Relaxed structures from a DFT study of cyclo[CH(O)CH2CH2CHCHCH] adsorbed on Mo(110)

They can include metastable forms and reference structures, such as a clean host or a free molecule. Learned potentials proposed many of the starting structures, and made any amorphous part.

A slab (C6H8Mo64O), relaxed in rev-vdW-DF2 with the first 32 atoms held:
79
Lattice="10.9074 0 0 -3.6358 10.2836 0 0 0 25" pbc="T T F"
Mo 0 0 6
Mo 2.727 0 6
Mo 5.454 0 6
Mo 8.181 0 6
Mo -0.909 2.571 6
Mo 1.818 2.571 6
Mo 4.545 2.571 6
Mo 7.272 2.571 6
Mo -1.818 5.142 6
Mo 0.909 5.142 6
Mo 3.636 5.142 6
Mo 6.363 5.142 6
Mo -2.727 7.713 6
Mo 0 7.713 6
Mo 2.727 7.713 6
Mo 5.454 7.713 6
Mo 0.909 1.285 8.226
Mo 3.636 1.285 8.226
Mo 6.363 1.285 8.226
Mo 9.089 1.285 8.226
Mo 0 3.856 8.226
Mo 2.727 3.856 8.226
Mo 5.454 3.856 8.226
Mo 8.181 3.856 8.226
Mo -0.909 6.427 8.226
Mo 1.818 6.427 8.226
Mo 4.545 6.427 8.226
Mo 7.272 6.427 8.226
Mo -1.818 8.998 8.226
Mo 0.909 8.998 8.226
Mo 3.636 8.998 8.226
Mo 6.363 8.998 8.226
Mo 2.709 7.685 10.418
Mo -0.908 10.28 10.445
Mo 8.207 0.023 10.459
Mo -0.904 2.59 10.457
Mo 1.82 2.571 10.47
Mo 4.558 2.576 10.461
Mo 7.285 2.572 10.478
Mo -1.818 5.143 10.465
Mo 0.895 5.125 10.459
Mo 3.641 5.146 10.469
Mo 6.358 5.148 10.474
Mo -0.01 7.707 10.463
Mo 5.437 7.713 10.482
Mo 8.172 7.716 10.454
Mo 1.825 10.281 10.463
Mo 7.259 10.281 10.476
Mo 0.956 1.32 12.578
Mo 3.656 1.292 12.606
Mo 6.337 1.269 12.643
Mo 8.204 3.821 12.615
Mo -0.015 3.873 12.603
Mo 2.755 3.854 12.61
Mo 5.444 3.872 12.607
Mo -0.906 6.437 12.602
Mo 1.838 6.39 12.586
Mo 7.272 6.456 12.586
Mo -1.826 9.015 12.602
Mo 3.537 8.952 12.589
Mo 0.836 9.054 12.623
Mo 9.096 1.307 12.663
Mo 4.569 6.464 12.7
Mo 6.42 9.012 12.672
O 5.787 10.183 14.294
C 3.141 7.497 14.484
C 2.494 8.831 14.473
C 3.342 10.027 14.544
H 2.361 6.71 14.7
H 6.398 0.669 14.806
H 5.257 6.847 14.761
H 1.417 8.901 14.787
C 4.703 9.932 15.226
C 4.387 7.295 15.342
H 8.422 0.467 15.966
C 4.881 8.608 15.993
H 4.2 6.544 16.127
H 5.941 8.509 16.274
H 4.312 8.733 16.93

A slab (C6H8Mo64O), relaxed in rev-vdW-DF2 with the first 32 atoms held:
79
Lattice="10.9074 0 0 -3.6358 10.2836 0 0 0 25" pbc="T T F"
Mo 0 0 6
Mo 2.727 0 6
Mo 5.454 0 6
Mo 8.181 0 6
Mo -0.909 2.571 6
Mo 1.818 2.571 6
Mo 4.545 2.571 6
Mo 7.272 2.571 6
Mo -1.818 5.142 6
Mo 0.909 5.142 6
Mo 3.636 5.142 6
Mo 6.363 5.142 6
Mo -2.727 7.713 6
Mo 0 7.713 6
Mo 2.727 7.713 6
Mo 5.454 7.713 6
Mo 0.909 1.285 8.226
Mo 3.636 1.285 8.226
Mo 6.363 1.285 8.226
Mo 9.089 1.285 8.226
Mo 0 3.856 8.226
Mo 2.727 3.856 8.226
Mo 5.454 3.856 8.226
Mo 8.181 3.856 8.226
Mo -0.909 6.427 8.226
Mo 1.818 6.427 8.226
Mo 4.545 6.427 8.226
Mo 7.272 6.427 8.226
Mo -1.818 8.998 8.226
Mo 0.909 8.998 8.226
Mo 3.636 8.998 8.226
Mo 6.363 8.998 8.226
Mo 2.735 0.026 10.424
Mo 5.458 0.003 10.446
Mo 0.01 0.006 10.495
Mo -0.898 2.562 10.486
Mo 1.822 2.582 10.457
Mo 4.553 2.571 10.471
Mo 7.281 2.564 10.46
Mo -1.819 5.146 10.456
Mo 0.9 5.141 10.468
Mo 3.636 5.142 10.468
Mo 6.37 5.13 10.461
Mo -0.017 7.728 10.47
Mo 2.717 7.708 10.453
Mo 5.453 7.704 10.46
Mo 8.17 7.717 10.462
Mo 4.547 10.283 10.459
Mo 3.66 1.29 12.575
Mo 6.419 1.283 12.61
Mo 0 3.895 12.6
Mo 2.737 3.858 12.589
Mo 5.466 3.869 12.614
Mo 8.17 3.887 12.603
Mo -0.864 6.407 12.597
Mo 1.838 6.43 12.616
Mo 4.509 6.395 12.573
Mo 7.318 6.421 12.644
Mo 6.304 8.903 12.63
Mo 0.918 9 12.591
Mo 3.57 9 12.571
Mo 0.963 1.248 12.675
Mo 9.073 1.331 12.664
Mo -1.788 9.058 12.724
O -0.397 1.515 14.251
H 5.406 9.243 14.326
C 7.42 8.136 14.539
H 7.436 7.046 14.809
C -2.173 8.774 14.823
C -2.151 10.249 14.76
C 6.201 8.839 15.109
H 2.413 0.384 15.169
C 0.241 0.718 15.297
H -1.451 8.244 15.451
H 5.552 8.121 15.635
H 0.591 1.462 16.034
C 6.522 10.061 15.963
H 9.235 0.33 16.207
H 6.972 9.721 16.912

A slab (C6H8Mo64O), relaxed in rev-vdW-DF2 with the first 32 atoms held:
79
Lattice="10.9074 0 0 -3.6358 10.2836 0 0 0 25" pbc="T T F"
Mo 0 0 6
Mo 2.727 0 6
Mo 5.454 0 6
Mo 8.181 0 6
Mo -0.909 2.571 6
Mo 1.818 2.571 6
Mo 4.545 2.571 6
Mo 7.272 2.571 6
Mo -1.818 5.142 6
Mo 0.909 5.142 6
Mo 3.636 5.142 6
Mo 6.363 5.142 6
Mo -2.727 7.713 6
Mo 0 7.713 6
Mo 2.727 7.713 6
Mo 5.454 7.713 6
Mo 0.909 1.285 8.226
Mo 3.636 1.285 8.226
Mo 6.363 1.285 8.226
Mo 9.089 1.285 8.226
Mo 0 3.856 8.226
Mo 2.727 3.856 8.226
Mo 5.454 3.856 8.226
Mo 8.181 3.856 8.226
Mo -0.909 6.427 8.226
Mo 1.818 6.427 8.226
Mo 4.545 6.427 8.226
Mo 7.272 6.427 8.226
Mo -1.818 8.998 8.226
Mo 0.909 8.998 8.226
Mo 3.636 8.998 8.226
Mo 6.363 8.998 8.226
Mo 0.016 0.025 10.422
Mo -0.003 7.717 10.444
Mo 2.737 0.006 10.463
Mo 8.193 0.001 10.477
Mo 1.83 2.587 10.459
Mo 4.549 2.567 10.467
Mo 7.275 2.565 10.469
Mo 9.992 2.575 10.466
Mo 0.907 5.145 10.468
Mo 3.631 5.121 10.454
Mo 6.352 5.139 10.474
Mo 9.077 5.14 10.46
Mo 2.737 7.711 10.478
Mo 5.429 7.691 10.461
Mo 8.168 7.717 10.467
Mo 1.829 10.279 10.456
Mo 6.388 1.242 12.598
Mo 0.894 1.319 12.589
Mo 3.634 1.276 12.599
Mo 2.742 3.841 12.602
Mo 8.195 3.834 12.609
Mo -0.024 3.861 12.607
Mo 5.431 3.886 12.612
Mo -0.927 6.422 12.603
Mo 1.765 6.398 12.575
Mo 7.282 6.456 12.647
Mo -1.751 8.944 12.622
Mo 0.912 8.983 12.605
Mo 6.438 9.081 12.611
Mo 9.072 1.278 12.664
Mo 4.56 6.38 12.66
Mo 3.573 8.973 12.684
O 4.205 7.71 14.277
C 10.486 0.213 14.52
C 7.515 9.165 14.457
H 0.386 1.005 14.643
C 6.631 7.993 14.554
H 7.186 7.05 14.807
H -2.321 9.07 14.79
C 5.26 8.088 15.222
H 3.977 9.802 15.255
C 9.549 0.331 15.73
H 9.013 1.295 15.734
C 4.879 9.476 15.805
H 5.205 7.324 16.018
H 10.184 0.325 16.637
H 4.563 9.347 16.852

A slab (C6H8Mo64O), relaxed in rev-vdW-DF2 with the first 32 atoms held:
79
Lattice="10.9074 0 0 -3.6358 10.2836 0 0 0 25" pbc="T T F"
Mo 0 0 6
Mo 2.727 0 6
Mo 5.454 0 6
Mo 8.181 0 6
Mo -0.909 2.571 6
Mo 1.818 2.571 6
Mo 4.545 2.571 6
Mo 7.272 2.571 6
Mo -1.818 5.142 6
Mo 0.909 5.142 6
Mo 3.636 5.142 6
Mo 6.363 5.142 6
Mo -2.727 7.713 6
Mo 0 7.713 6
Mo 2.727 7.713 6
Mo 5.454 7.713 6
Mo 0.909 1.285 8.226
Mo 3.636 1.285 8.226
Mo 6.363 1.285 8.226
Mo 9.089 1.285 8.226
Mo 0 3.856 8.226
Mo 2.727 3.856 8.226
Mo 5.454 3.856 8.226
Mo 8.181 3.856 8.226
Mo -0.909 6.427 8.226
Mo 1.818 6.427 8.226
Mo 4.545 6.427 8.226
Mo 7.272 6.427 8.226
Mo -1.818 8.998 8.226
Mo 0.909 8.998 8.226
Mo 3.636 8.998 8.226
Mo 6.363 8.998 8.226
Mo 4.547 2.556 10.441
Mo 3.626 5.12 10.433
Mo -2.709 7.73 10.42
Mo 5.473 7.73 10.441
Mo 0 0.006 10.478
Mo 5.462 0.001 10.46
Mo 8.175 0.007 10.47
Mo 1.806 2.561 10.479
Mo 7.26 2.583 10.487
Mo 9.988 2.575 10.467
Mo 0.895 5.145 10.456
Mo 6.348 5.146 10.486
Mo 9.074 5.146 10.474
Mo 0.008 7.707 10.458
Mo 2.741 7.705 10.475
Mo -0.9 10.281 10.468
Mo 2.728 3.822 12.533
Mo 0.895 1.285 12.603
Mo 3.66 1.271 12.603
Mo 6.347 1.297 12.619
Mo 9.056 1.307 12.614
Mo -0.055 3.883 12.622
Mo -0.892 6.431 12.602
Mo 1.781 6.439 12.647
Mo 7.278 6.434 12.604
Mo 6.404 8.935 12.582
Mo -1.812 8.991 12.59
Mo 0.913 9.001 12.608
Mo 3.603 9.005 12.647
Mo 8.249 3.794 12.691
Mo 5.436 3.886 12.667
Mo 4.44 6.436 12.675
O 6.9 4.915 14.056
C 4.551 5.134 14.632
C 4.394 7.637 14.624
C 3.696 6.346 14.689
H 6.551 8.194 14.687
H 3.698 8.492 14.835
H 3.993 4.219 14.904
H 2.664 6.274 15.08
C 5.964 5.161 15.2
C 5.734 7.774 15.344
H 6.143 4.302 15.868
C 6.269 6.457 15.949
H 7.354 6.535 16.129
H 5.648 8.52 16.154
H 5.796 6.327 16.938

A slab (C6H8Mo64O), relaxed in rev-vdW-DF2 with the first 32 atoms held:
79
Lattice="10.9074 0 0 -3.6358 10.2836 0 0 0 25" pbc="T T F"
Mo 0 0 6
Mo 2.727 0 6
Mo 5.454 0 6
Mo 8.181 0 6
Mo -0.909 2.571 6
Mo 1.818 2.571 6
Mo 4.545 2.571 6
Mo 7.272 2.571 6
Mo -1.818 5.142 6
Mo 0.909 5.142 6
Mo 3.636 5.142 6
Mo 6.363 5.142 6
Mo -2.727 7.713 6
Mo 0 7.713 6
Mo 2.727 7.713 6
Mo 5.454 7.713 6
Mo 0.909 1.285 8.226
Mo 3.636 1.285 8.226
Mo 6.363 1.285 8.226
Mo 9.089 1.285 8.226
Mo 0 3.856 8.226
Mo 2.727 3.856 8.226
Mo 5.454 3.856 8.226
Mo 8.181 3.856 8.226
Mo -0.909 6.427 8.226
Mo 1.818 6.427 8.226
Mo 4.545 6.427 8.226
Mo 7.272 6.427 8.226
Mo -1.818 8.998 8.226
Mo 0.909 8.998 8.226
Mo 3.636 8.998 8.226
Mo 6.363 8.998 8.226
Mo 5.467 0.022 10.436
Mo 8.185 -0.001 10.444
Mo 4.555 2.579 10.447
Mo 9.995 2.574 10.44
Mo 9.088 5.122 10.449
Mo 5.449 7.709 10.445
Mo 1.828 2.563 10.478
Mo 7.276 2.571 10.469
Mo 0.905 5.141 10.46
Mo 3.63 5.141 10.459
Mo 6.357 5.143 10.464
Mo -2.718 7.704 10.462
Mo -0.016 7.719 10.49
Mo 2.712 7.716 10.462
Mo -3.614 10.278 10.481
Mo -0.893 10.276 10.515
Mo 3.681 1.247 12.647
Mo 6.36 1.296 12.572
Mo 9.122 1.279 12.608
Mo 0.81 1.371 12.632
Mo 5.441 3.833 12.599
Mo 0.021 3.855 12.607
Mo 2.74 3.873 12.595
Mo 8.197 3.85 12.595
Mo -0.899 6.42 12.627
Mo 1.874 6.399 12.621
Mo 4.552 6.429 12.608
Mo 7.234 6.391 12.565
Mo 3.652 8.991 12.596
Mo 6.315 8.991 12.57
Mo 1.027 8.991 12.715
Mo -1.884 8.861 12.783
O 2.172 0.445 13.945
C -0.831 7.807 14.576
H -2.888 8.709 14.579
H -0.798 6.689 14.743
C 0.511 8.398 14.832
C 0.561 9.842 14.892
C 2.88 0.252 15.22
C -2.022 8.419 15.305
H 5.076 0.004 15.365
H 1.259 7.797 15.361
H 3.049 1.251 15.653
H -2.554 7.663 15.905
C -1.663 9.675 16.09
H -2.571 10.231 16.373
H -1.117 9.411 17.01
